Relaxed surfaces of Ta2CAs (P63/mmc)

Miller indices refer to the conventional cell with roughly a = 3.3 Å, c = 12.1 Å. A slab's termination, or an adsorbate's site, needn't be the most stable one. Unless it was free, the lattice is the bulk crystal's, which may come from another functional.

A (0001) slab with CO added as an adsorbate (As8C9OTa16), relaxed in RPBE with the first 22 atoms held:
34
Lattice="3.3519 5.8057 0 -3.3519 5.8057 0 0 0 26.8809" pbc="T T F"
As -1.676 4.933 6.153
As 1.676 4.933 6.153
Ta 0 3.882 8.039
Ta 0 9.688 8.039
Ta -1.676 6.726 8.101
Ta 1.676 6.726 8.101
C -1.676 2.914 9.186
C 1.676 2.914 9.186
C 0 5.769 9.159
C 0 11.574 9.159
Ta 0 1.928 10.324
Ta 0 7.734 10.324
Ta -1.676 4.825 10.353
Ta 1.676 4.825 10.353
As 0 3.857 12.188
As -1.676 6.76 12.193
As 1.676 6.76 12.193
As 0 9.663 12.188
Ta 0 1.922 14.028
Ta 0 7.728 14.028
Ta -1.676 4.831 14.057
Ta 1.676 4.831 14.057
C 0 0.017 15.198
C -1.667 2.895 15.222
C 1.667 2.894 15.222
C 0 5.799 15.206
Ta -1.669 6.816 16.329
Ta 1.668 6.816 16.329
Ta 0 9.638 16.277
Ta 0.001 3.841 16.362
As 0.001 7.89 18.219
As 0.001 1.691 18.282
C 0.007 4.437 18.423
O 0.009 4.752 19.542

A (0001) slab with CO added as an adsorbate (As8C9OTa16), relaxed in RPBE with the first 22 atoms held:
34
Lattice="3.3519 5.8057 0 -3.3519 5.8057 0 0 0 26.8809" pbc="T T F"
As -1.676 4.933 6.153
As 1.676 4.933 6.153
Ta 0 3.882 8.039
Ta 0 9.688 8.039
Ta -1.676 6.726 8.101
Ta 1.676 6.726 8.101
C -1.676 2.914 9.186
C 1.676 2.914 9.186
C 0 5.769 9.159
C 0 11.574 9.159
Ta 0 1.928 10.324
Ta 0 7.734 10.324
Ta -1.676 4.825 10.353
Ta 1.676 4.825 10.353
As 0 3.857 12.188
As -1.676 6.76 12.193
As 1.676 6.76 12.193
As 0 9.663 12.188
Ta 0 1.922 14.028
Ta 0 7.728 14.028
Ta -1.676 4.831 14.057
Ta 1.676 4.831 14.057
C -3.335 5.812 15.208
C -0.017 5.813 15.207
C -1.676 8.665 15.184
C 1.676 8.682 15.213
Ta 0.025 3.799 16.256
Ta 1.676 6.789 16.313
Ta -0.026 9.603 16.257
Ta -1.676 6.756 16.454
As -0.16 2.142 18.259
As 0.162 7.941 18.26
C -1.684 5.786 18.372
O -1.69 5.327 19.443

A (0001) slab with CO added as an adsorbate (As8C9OTa16), relaxed in RPBE with the first 22 atoms held:
34
Lattice="3.3519 5.8057 0 -3.3519 5.8057 0 0 0 26.8809" pbc="T T F"
As -1.676 4.933 6.153
As 1.676 4.933 6.153
Ta 0 3.882 8.039
Ta 0 9.688 8.039
Ta -1.676 6.726 8.101
Ta 1.676 6.726 8.101
C -1.676 2.914 9.186
C 1.676 2.914 9.186
C 0 5.769 9.159
C 0 11.574 9.159
Ta 0 1.928 10.324
Ta 0 7.734 10.324
Ta -1.676 4.825 10.353
Ta 1.676 4.825 10.353
As 0 3.857 12.188
As -1.676 6.76 12.193
As 1.676 6.76 12.193
As 0 9.663 12.188
Ta 0 1.922 14.028
Ta 0 7.728 14.028
Ta -1.676 4.831 14.057
Ta 1.676 4.831 14.057
C 0 11.602 15.125
C 0 5.8 15.224
C -1.672 8.692 15.218
C 1.672 8.693 15.218
Ta 0 3.857 16.269
Ta -1.662 6.77 16.337
Ta 1.662 6.77 16.336
Ta 0 9.651 16.342
As 0.003 7.734 18.224
As 0.001 11.597 18.23
C -0.001 3.88 18.432
O -0.002 3.893 19.585
